Relaxed structures from a DFT study of these cases:
- the reaction Hf* + Cl* + Htfac(g) → Hf(tfac)* + HCl(g) (tfac = trifluoroacetylacetonate) at a top Hf atom (originally bonded to 4 O and 3 Cl) on chlorinated monoclinic HfO2(-111), with 9.2 Cl per nm²
- the reaction Hf(tfac)* + 3 Cl* → Hf vacancy + HfCl3(tfac)(g) (tfac = trifluoroacetylacetonate) at a top Hf atom (originally bonded to 4 O and 3 Cl) on chlorinated monoclinic HfO2(-111), with 9.2 Cl per nm²
- the reaction Hf* + 4 Cl* → Hf vacancy + HfCl4(g) at a top Hf atom (originally bonded to 4 O and 3 Cl) on chlorinated monoclinic HfO2(-111), with 9.2 Cl per nm²
- the reaction Hf* + 4 Cl* + Htfac(g) → Hf vacancy + HfCl3(tfac)(g) + HCl(g) (tfac = trifluoroacetylacetonate) at a top Hf atom (originally bonded to 4 O and 3 Cl) on chlorinated monoclinic HfO2(-111), with 9.2 Cl per nm²
- a top Hf atom (originally bonded to 4 O and 3 Cl) carrying 1 tfac (the surface has 1 Cl fewer; tfac = trifluoroacetylacetonate) on chlorinated monoclinic HfO2(-111), with 9.2 Cl per nm²

They can include metastable forms and reference structures, such as a clean host or a free molecule. Learned potentials proposed many of the starting structures, and made any amorphous part.

A slab (C5Cl23F3H4Hf36O62), relaxed in r2SCAN+rVV10 with the first 42 atoms held:
133
Lattice="11.8704 0 0 -4.9449 11.0328 0 0 0 30" pbc="T T F"
Cl 4.511 2.11 6
Cl -1.092 5.788 6.001
Cl 5.171 9.465 6
Cl -0.351 2.509 6.469
Cl 5.913 6.187 6.468
Cl 0.31 9.863 6.469
Cl 7.944 3.608 6.684
Cl 2.34 7.286 6.684
Cl -3.265 10.963 6.684
Cl 7.888 0.628 6.99
Cl 2.283 4.305 6.99
Cl -3.322 7.982 6.99
O 10.39 0.469 8.192
Hf 9.594 2.335 8.177
O 4.785 4.146 8.191
Hf 3.989 6.012 8.177
O -0.821 7.824 8.192
Hf -1.616 9.69 8.177
Hf 3.752 2.41 8.281
Hf -1.853 6.087 8.281
Hf 4.413 9.765 8.281
O 4.139 0.48 8.472
O -1.466 4.158 8.473
O 4.799 7.835 8.473
Hf 6.124 0.074 8.667
Hf 0.519 3.752 8.666
Hf 6.784 7.429 8.666
O 1.78 2.051 8.759
O 8.045 5.729 8.76
O 2.44 9.406 8.759
Hf 0.452 0.42 8.874
Hf 6.717 4.098 8.874
Hf 1.112 7.775 8.874
O 5.896 2.092 9.122
O 0.29 5.77 9.121
O 6.556 9.447 9.121
O -0.585 2.196 9.509
O 5.681 5.873 9.509
O 0.076 9.551 9.509
O 8.383 2.891 9.671
O 2.777 6.569 9.671
O -2.828 10.246 9.671
O 3.768 2.919 10.35
O -1.873 6.597 10.417
O 4.45 10.294 10.417
O 6.629 0.185 10.732
O 0.995 3.864 10.726
O 7.285 7.556 10.763
O 0.23 0.269 10.997
O 6.49 3.971 10.971
O 0.888 7.654 10.993
Hf 5.475 1.999 11.226
Hf -0.201 5.713 11.281
Hf 6.106 9.374 11.306
O 4.845 7.768 11.395
O 4.209 0.404 11.482
O -1.424 4.083 11.498
Hf -0.274 2.291 11.601
Hf 5.991 5.971 11.564
Hf 0.388 9.651 11.64
Hf 8.503 3.494 11.738
Hf 2.923 7.194 11.703
Hf -2.674 10.813 11.681
O 4.058 5.374 11.847
O -1.552 9.039 11.831
O 9.681 1.691 11.886
Hf 2.787 3.77 11.896
Hf 8.405 0.088 11.981
Hf -2.792 7.403 12.053
O 1.779 1.82 12.274
O 2.45 9.216 12.277
O 7.944 5.521 12.37
O 7.233 1.932 12.461
O 1.591 5.595 12.459
O -3.954 9.272 12.581
O 4.489 2.849 12.78
O -1.098 6.536 12.923
O 5.164 10.154 12.964
O -0.113 2.804 13.593
O 0.504 10.044 13.651
O 8.838 3.579 13.85
O 3.058 7.293 13.768
O -2.324 11.005 13.798
Cl 5.783 6.743 13.938
O 2.527 3.744 14.02
O 8.047 0.018 14.12
O -3.2 7.328 14.233
Hf 1.536 1.71 14.404
Hf 2.195 9.039 14.437
O 6.447 3.835 14.545
Hf 1.934 5.726 14.509
O 0.224 0.133 14.601
Hf 7.608 2.009 14.681
Hf 4.545 3.162 14.722
Hf 7.807 5.378 14.652
Hf -3.417 9.379 14.666
O 5.647 1.417 14.843
O -1.462 8.953 14.938
Hf 5.146 10.733 14.939
Hf -1.262 3.535 15.05
O 0.138 5.113 15.025
O 0.923 7.513 14.98
O 9.718 1.638 15.146
Hf -1.082 6.931 15.084
Hf -0.673 10.917 15.136
O 3.291 1.745 15.451
O -2.255 5.233 15.504
O 3.789 9.217 15.771
Cl 6.551 8.786 16.129
Cl 3.74 5.141 16.221
Cl 0.467 2.597 16.627
Cl 1.034 10.057 16.705
Cl 7.055 5.766 16.876
Cl -2.627 10.543 16.877
Cl 7.582 2.414 17.049
Cl -1.182 7.219 17.481
Cl 10.073 0.159 17.7
H 1.143 5.378 17.805
O 2.58 7.543 17.848
Hf 4.027 9.025 17.772
C 1.387 5.738 18.803
C 1.771 7.169 18.768
H 2.263 5.175 19.147
Cl 5.406 7.762 19.154
O 2.817 9.827 19.197
H 0.552 5.558 19.473
C 1.313 8.074 19.748
C 1.829 9.339 19.859
F 5.676 0.351 20.163
H 0.517 7.768 20.409
C 1.232 10.345 20.842
F 0.251 9.81 21.576
F 2.175 10.803 21.672

A molecule (C5Cl3F3H4HfO2), relaxed in r2SCAN+rVV10:
18
C5Cl3F3H4HfO2
Hf 0.172 0.373 -2.46
Cl -0.854 -1.413 -3.538
Cl -0.767 2.154 -3.659
Cl 2.416 0.682 -2.985
O -0.647 1.211 -0.755
C -0.668 0.916 0.492
C -1.454 1.931 1.323
F -0.913 3.147 1.195
F -2.721 1.99 0.897
F -1.467 1.616 2.625
C -0.078 -0.168 1.091
C 0.648 -1.106 0.322
C 1.298 -2.284 0.958
O 0.778 -0.982 -0.931
H -0.17 -0.303 2.156
H 2.374 -2.233 0.775
H 0.942 -3.193 0.469
H 1.11 -2.338 2.027
